Relaxed surfaces of CaPd4Al (P6/mmm)

Miller indices refer to the conventional cell with roughly a = 9.1 Å, c = 4.4 Å. A slab's termination, or an adsorbate's site, needn't be the most stable one. Unless it was free, the lattice is the bulk crystal's, which may come from another functional.

A (10-10) slab (6 Al, 6 Ca and 24 Pd atoms), relaxed in r2SCAN with the first 12 atoms held:
36
Lattice="4.4346 0 0 0 9.0749 0 0 0 29.3249" pbc="T T F"
Pd 2.217 4.537 12.543
Ca 0 0 12.749
Pd 0 2.998 12.702
Pd 0 6.077 12.702
Pd 2.217 2.09 13.956
Pd 2.217 6.985 13.956
Al 2.217 0 15.369
Pd 0 1.458 15.369
Ca 0 4.537 15.369
Pd 0 7.617 15.369
Pd 2.217 2.09 16.782
Pd 2.217 6.985 16.782
Al 2.217 4.537 7.549
Pd 0 3.165 7.576
Pd 0 5.91 7.576
Ca 0 0 7.879
Pd 2.217 2.405 8.867
Pd 2.217 6.67 8.867
Ca 0 4.537 10.136
Pd 0 1.605 10.195
Pd 0 7.47 10.195
Pd 2.217 0 10.339
Al 2.217 2.279 11.43
Al 2.217 6.796 11.43
Ca 0 0 18.026
Pd 0 2.989 18.032
Pd 0 6.086 18.032
Pd 2.217 4.537 18.101
Al 2.217 2.258 19.296
Al 2.217 6.817 19.296
Pd 2.217 0 20.424
Pd 0 1.523 20.585
Ca 0 4.537 20.567
Pd 0 7.551 20.585
Pd 2.217 2.857 21.607
Pd 2.217 6.218 21.607

A (10-10) slab (12 Al, 12 Ca and 48 Pd atoms), relaxed in r2SCAN with the first 30 atoms held:
72
Lattice="8.8692 0 0 0 9.0749 0 0 0 30.7382" pbc="T T F"
Pd 2.217 2.09 12.543
Pd 6.652 2.09 12.543
Pd 2.217 6.985 12.543
Pd 6.652 6.985 12.543
Al 2.217 0 13.956
Al 6.652 0 13.956
Pd 0 1.458 13.956
Pd 4.435 1.458 13.956
Ca 0 4.537 13.956
Ca 4.435 4.537 13.956
Pd 0 7.617 13.956
Pd 4.435 7.617 13.956
Pd 2.217 2.09 15.369
Pd 6.652 2.09 15.369
Pd 2.217 6.985 15.369
Pd 6.652 6.985 15.369
Ca 0 0 16.575
Ca 4.435 0 16.575
Pd 0 2.998 16.623
Pd 4.435 2.998 16.623
Pd 0 6.077 16.623
Pd 4.435 6.077 16.623
Pd 2.217 4.537 16.782
Pd 6.652 4.537 16.782
Al 2.217 2.269 17.885
Al 6.652 2.269 17.885
Al 2.217 6.806 17.885
Al 6.652 6.806 17.885
Pd 2.217 0 18.988
Pd 6.652 0 18.988
Pd 2.217 2.655 7.695
Pd 2.217 6.42 7.695
Pd 2.217 0 8.848
Pd 4.465 1.516 8.808
Pd 8.839 1.516 8.808
Ca 0.176 4.537 8.753
Ca 4.259 4.537 8.753
Pd 4.465 7.559 8.808
Pd 8.839 7.559 8.808
Pd 6.652 0 9.005
Al 6.652 2.231 10.015
Al 6.652 6.844 10.015
Al 2.217 2.241 10.054
Al 2.217 6.834 10.054
Pd 6.652 4.537 10.958
Pd 2.217 4.537 11.203
Ca 4.44 0 11.341
Ca 8.864 0 11.341
Pd 4.444 3.002 11.269
Pd 8.86 3.002 11.269
Pd 4.444 6.073 11.269
Pd 8.86 6.073 11.269
Pd 0.01 1.57 19.133
Pd 4.425 1.57 19.133
Pd 0.01 7.505 19.133
Pd 4.425 7.505 19.133
Ca 4.452 4.537 19.218
Ca 8.852 4.537 19.218
Pd 2.217 2.442 20.42
Pd 6.652 2.481 20.379
Pd 2.217 6.633 20.42
Pd 6.652 6.594 20.379
Ca 4.741 0 21.585
Ca 8.563 0 21.585
Pd 0.017 3.144 21.805
Pd 4.417 3.144 21.805
Al 2.217 4.537 21.763
Pd 0.017 5.931 21.805
Pd 4.417 5.931 21.805
Al 6.652 4.537 21.982
Pd 6.652 2.173 23.023
Pd 6.652 6.902 23.023

A (0001) slab (9 Al, 9 Ca and 36 Pd atoms), relaxed in r2SCAN with the first 18 atoms held:
54
Lattice="9.0749 0 0 -4.5374 7.8591 0 0 0 26.1065" pbc="T T F"
Ca 0 0 11.945
Pd 3.08 0 11.945
Pd 5.995 0 11.945
Ca 4.537 2.62 11.945
Pd -1.54 2.667 11.945
Pd 1.54 2.667 11.945
Pd -2.998 5.192 11.945
Ca 0 5.239 11.945
Pd 2.998 5.192 11.945
Al 4.537 0 14.162
Pd 2.448 1.413 14.162
Pd 6.627 1.413 14.162
Pd 0 2.827 14.162
Al -2.269 3.93 14.162
Al 2.269 3.93 14.162
Pd 4.537 5.033 14.162
Pd -2.09 6.446 14.162
Pd 2.09 6.446 14.162
Pd 3.099 0 7.508
Pd 5.975 0 7.508
Pd -1.55 2.684 7.508
Pd 1.55 2.684 7.508
Pd -2.988 5.175 7.508
Pd 2.988 5.175 7.508
Ca 4.537 2.62 7.614
Ca 0 5.239 7.614
Ca 0 0 8.048
Al 4.537 0 9.703
Pd 2.453 1.416 9.716
Pd 6.622 1.416 9.716
Pd 0 2.833 9.716
Al -2.269 3.93 9.703
Al 2.269 3.93 9.703
Pd 4.537 5.026 9.716
Pd -2.084 6.443 9.716
Pd 2.084 6.443 9.716
Ca 4.537 2.62 16.344
Ca 0 5.239 16.344
Pd 3.025 0 16.384
Pd 6.05 0 16.384
Pd -1.513 2.62 16.384
Pd 1.513 2.62 16.384
Pd -3.025 5.239 16.384
Pd 3.025 5.239 16.384
Ca 0 0 17.075
Al 4.537 0 18.422
Al -2.269 3.93 18.422
Al 2.269 3.93 18.422
Pd 2.484 1.434 18.639
Pd 6.591 1.434 18.639
Pd 0 2.868 18.639
Pd 4.537 4.991 18.639
Pd -2.053 6.425 18.639
Pd 2.053 6.425 18.639

A (11-20) slab (9 Al, 9 Ca and 36 Pd atoms), relaxed in r2SCAN with the first 18 atoms held:
54
Lattice="4.4346 0 0 0 15.7182 0 0 0 27.1745" pbc="T T F"
Ca 0 0 12.047
Pd 2.217 2.827 12.047
Ca 0 5.239 12.047
Al 2.217 7.859 12.047
Ca 0 10.479 12.047
Pd 2.217 12.892 12.047
Pd 0 7.859 13.505
Pd 0 2.667 13.587
Pd 0 13.051 13.587
Pd 2.217 6.446 14.137
Pd 2.217 9.272 14.137
Al 2.217 3.93 14.316
Al 2.217 11.789 14.316
Pd 2.217 1.413 14.495
Pd 2.217 14.305 14.495
Pd 0 5.192 15.045
Pd 0 10.526 15.045
Pd 0 0 15.127
Pd 2.217 4.964 7.522
Pd 2.217 10.754 7.522
Al 2.217 0 7.575
Ca 0 2.737 7.563
Ca 0 12.981 7.563
Ca 0 7.859 7.905
Pd 0 0 8.713
Pd 0 5.178 9.042
Pd 0 10.54 9.042
Pd 2.217 1.461 9.508
Pd 2.217 14.257 9.508
Al 2.217 3.954 9.777
Al 2.217 11.764 9.777
Pd 2.217 6.458 9.928
Pd 2.217 9.26 9.928
Pd 0 2.649 10.496
Pd 0 13.069 10.496
Pd 0 7.859 10.674
Ca 0 7.859 16.515
Al 2.217 0 16.59
Ca 0 2.624 16.568
Pd 2.217 5.047 16.587
Pd 2.217 10.671 16.587
Ca 0 13.094 16.568
Pd 0 0 18.127
Pd 0 5.187 18.249
Pd 0 10.532 18.249
Pd 2.217 1.44 18.607
Pd 2.217 14.278 18.607
Al 2.217 3.959 18.865
Pd 2.217 6.508 18.867
Pd 2.217 9.21 18.867
Al 2.217 11.759 18.865
Pd 0 7.859 19.253
Pd 0 2.715 19.386
Pd 0 13.003 19.386

A (30-31) slab (15 Al, 15 Ca and 60 Pd atoms), relaxed in r2SCAN with the first 21 atoms held:
90
Lattice="9.0749 0 0 4.5374 15.4518 0 0 0 26.1195" pbc="T T F"
Pd 9.075 14.801 11.843
Al 4.537 9.545 12.021
Pd 9.075 4.29 12.199
Pd 2.998 1.177 13.108
Pd 6.077 1.177 13.108
Ca 9.075 1.153 13.149
Al 2.269 3.729 13.149
Al 6.806 3.729 13.149
Ca 4.537 6.304 13.149
Pd 5.995 11.455 13.149
Ca 9.075 11.455 13.149
Pd 12.155 11.455 13.149
Pd 6.627 14.082 13.06
Pd 11.523 14.082 13.06
Pd 7.535 6.28 13.19
Pd 10.615 6.28 13.19
Pd 6.627 8.827 13.238
Pd 11.523 8.827 13.238
Pd 4.537 3.168 14.098
Al 4.537 13.364 14.277
Pd 9.075 8.108 14.455
Al 4.537 2.013 7.83
Pd 4.537 11.915 7.807
Pd 2.372 6.417 8.59
Pd 6.703 6.417 8.59
Ca 4.537 9.015 8.622
Pd 2.482 1.085 8.685
Pd 6.593 1.085 8.685
Pd 3.07 3.766 8.693
Pd 6.005 3.766 8.693
Pd 7.586 8.968 8.705
Pd 10.564 8.968 8.705
Al 6.77 11.522 8.75
Al 11.379 11.522 8.75
Pd 6.041 13.984 8.7
Pd 12.109 13.984 8.7
Ca 9.075 14.218 8.668
Ca 9.075 4.184 9.072
Pd 9.075 11.044 9.499
Al 4.537 5.735 9.626
Pd 9.075 0.469 9.91
Pd 3.096 7.656 10.839
Pd 5.979 7.656 10.839
Pd 1.56 2.451 10.892
Pd 7.515 2.451 10.892
Pd 6.674 10.244 10.857
Pd 11.476 10.244 10.857
Ca 4.537 12.789 10.916
Pd 7.556 12.822 10.852
Pd 10.594 12.822 10.852
Al 6.802 15.342 10.87
Al 11.348 15.342 10.87
Ca 4.537 2.514 10.957
Pd 2.469 5.029 10.994
Pd 6.606 5.029 10.994
Ca 9.075 7.776 11.027
Pd 2.08 2.421 15.303
Pd 6.995 2.421 15.303
Ca 9.075 15.151 15.297
Pd 2.965 4.992 15.391
Pd 6.11 4.992 15.391
Ca 9.075 5.005 15.411
Al 2.298 7.562 15.423
Al 6.777 7.562 15.423
Ca 4.537 10.111 15.393
Pd 7.555 10.086 15.441
Pd 10.594 10.086 15.441
Pd 6.671 12.664 15.446
Pd 11.478 12.664 15.446
Pd 5.975 15.25 15.452
Pd 12.175 15.25 15.452
Pd 4.537 6.939 16.44
Al 9.075 1.739 16.666
Pd 9.075 11.865 16.795
Ca 4.537 3.294 17.22
Pd 1.921 6.368 17.5
Pd 7.154 6.368 17.5
Al 6.774 11.368 17.545
Al 11.376 11.368 17.545
Pd 1.417 3.694 17.561
Pd 7.658 3.694 17.561
Ca 9.075 8.659 17.592
Pd 3.024 8.902 17.603
Pd 6.051 8.902 17.603
Pd 7.581 13.936 17.597
Pd 10.568 13.936 17.597
Pd 2.172 1.044 17.697
Pd 6.902 1.044 17.697
Ca 4.537 13.89 17.674
Pd 4.537 10.977 18.479

A (21-30) slab (12 Al, 12 Ca and 48 Pd atoms), relaxed in r2SCAN with the first 30 atoms held:
72
Lattice="4.4346 0 0 0 24.0099 0 0 0 27.379" pbc="T T F"
Pd 2.217 4.491 11.432
Pd 2.217 16.225 11.666
Pd 0 9.708 11.912
Ca 0 1.715 11.966
Al 2.217 13.72 11.966
Pd 0 17.732 12.019
Pd 2.217 11.215 12.265
Pd 2.217 22.949 12.5
Pd 2.217 8.44 12.799
Pd 0 12.618 12.92
Pd 0 4.625 12.974
Ca 0 20.58 12.956
Al 2.217 6.002 13.451
Al 2.217 18.007 13.451
Pd 0 7.38 13.928
Ca 0 15.435 13.946
Pd 0 23.397 13.982
Pd 2.217 3.565 14.102
Pd 2.217 13.066 14.402
Pd 2.217 0.79 14.637
Ca 0 10.29 14.936
Pd 0 18.283 14.882
Al 2.217 22.295 14.936
Pd 0 2.297 14.99
Pd 2.217 19.79 15.236
Pd 2.217 7.514 15.47
Pd 2.217 17.014 15.77
Ca 0 5.145 15.926
Pd 0 13.2 15.944
Pd 0 21.193 15.89
Al 2.217 1.034 7.652
Ca 0 22.266 8.103
Pd 0 6.265 8.233
Pd 2.217 10.597 8.405
Pd 2.217 20.037 8.45
Pd 2.217 7.684 8.729
Pd 0 1.161 8.751
Al 2.217 5.188 9.02
Pd 0 9.126 9.011
Pd 2.217 2.621 9.448
Ca 0 17.178 9.356
Pd 2.217 14.232 9.565
Pd 2.217 23.822 9.751
Pd 0 4.039 9.866
Ca 0 12.006 9.93
Pd 0 20.069 9.978
Al 2.217 9.434 10.493
Al 2.217 21.419 10.48
Pd 0 22.841 10.947
Ca 0 6.872 10.995
Pd 0 14.785 11.012
Pd 2.217 18.985 11.097
Al 2.217 2.59 16.424
Al 2.217 14.574 16.421
Ca 0 0.036 16.875
Pd 0 15.961 16.924
Pd 0 7.991 17.071
Pd 2.217 12.179 17.121
Pd 2.217 9.45 17.396
Pd 2.217 21.529 17.385
Pd 0 10.824 17.686
Ca 0 18.873 17.66
Al 2.217 6.923 17.914
Pd 0 2.886 17.954
Pd 2.217 4.394 18.132
Pd 2.217 15.917 18.449
Pd 2.217 1.569 18.686
Pd 0 5.789 18.673
Ca 0 13.648 18.735
Pd 0 21.884 18.823
Al 2.217 23.16 19.256
Pd 0 0.445 19.696

A (21-31) slab (15 Al, 15 Ca and 60 Pd atoms), relaxed in r2SCAN with the first 31 atoms held:
90
Lattice="10.1005 0 0 -0.1827 12.6879 0 0 0 26.8631" pbc="T T F"
Al 6.906 4.604 11.257
Pd 8.944 3.139 11.505
Ca 3.894 3.011 11.668
Pd 7.225 7.201 11.698
Pd 9.014 9.229 11.7
Pd 0.455 11.45 11.653
Pd 1.043 1.42 11.949
Pd 1.201 4.073 12.446
Al 2.829 6.168 12.491
Pd 4.458 8.263 12.535
Al 2.738 12.512 12.491
Ca 7.788 12.512 12.491
Pd 4.615 10.916 13.032
Pd 5.204 0.885 13.328
Pd 6.745 3.107 13.281
Pd 8.534 5.135 13.283
Ca 1.764 9.325 13.313
Pd 6.815 9.197 13.476
Al 8.853 7.732 13.724
Pd 0.791 6.267 13.973
Pd 2.584 1.89 14.121
Ca 5.841 6.139 14.136
Pd 9.172 10.329 14.166
Pd 0.86 12.357 14.168
Pd 2.99 4.548 14.417
Pd 3.148 7.201 14.914
Al 4.868 2.952 14.958
Ca 9.918 2.952 14.958
Al 4.776 9.296 14.958
Pd 6.405 11.391 15.003
Pd 6.745 1.356 15.5
Pd 0.409 1.884 7.664
Pd 7.225 10.565 7.651
Al 8.804 12.607 7.715
Al 9.008 6.343 7.84
Pd 0.62 4.599 8.079
Ca 4.061 6.592 8.18
Ca 7.99 3.188 8.441
Pd 1.085 7.283 8.426
Pd 2.759 9.45 8.37
Pd 4.519 11.486 8.437
Pd 2.868 2.838 8.512
Al 4.916 1.477 8.869
Pd 6.949 0.081 9.034
Pd 8.518 8.37 9.092
Pd 5.219 3.988 9.233
Pd 7.016 6.073 9.191
Ca 1.816 12.586 9.172
Pd 9.004 10.975 9.542
Al 0.778 9.388 9.914
Pd 9.325 0.937 10.033
Al 0.859 3 10.001
Pd 2.471 5.1 10.033
Ca 5.961 9.639 10.28
Pd 2.645 7.792 10.593
Pd 6.597 2.016 10.83
Pd 3.064 10.455 10.827
Pd 4.611 12.659 10.84
Ca 9.934 6.231 10.895
Pd 4.866 6.049 11.016
Pd 8.712 6.227 15.721
Pd 7.156 4.003 15.842
Pd 0.401 8.264 15.831
Ca 3.73 12.417 15.799
Pd 8.766 12.346 15.919
Al 0.721 10.876 16.203
Ca 7.736 9.167 16.445
Pd 2.749 9.404 16.499
Pd 1.197 0.781 16.624
Pd 2.962 2.821 16.582
Pd 4.545 4.987 16.604
Pd 4.96 7.64 16.841
Ca 1.671 5.844 17.244
Pd 8.583 1.885 17.389
Al 6.735 12.359 17.378
Al 6.911 6.035 17.518
Pd 5.15 10.272 17.494
Pd 8.942 4.517 17.836
Pd 9.079 7.264 18.164
Pd 0.112 9.733 18.226
Pd 2.335 11.483 18.223
Ca 5.893 2.801 18.255
Pd 0.831 2.789 18.387
Al 2.877 1.29 18.541
Pd 4.757 12.605 18.834
Pd 6.561 8.109 18.903
Pd 7.589 10.636 18.865
Pd 3.285 3.783 18.999
Pd 5.05 5.832 19.049
Ca 9.712 12.551 18.985
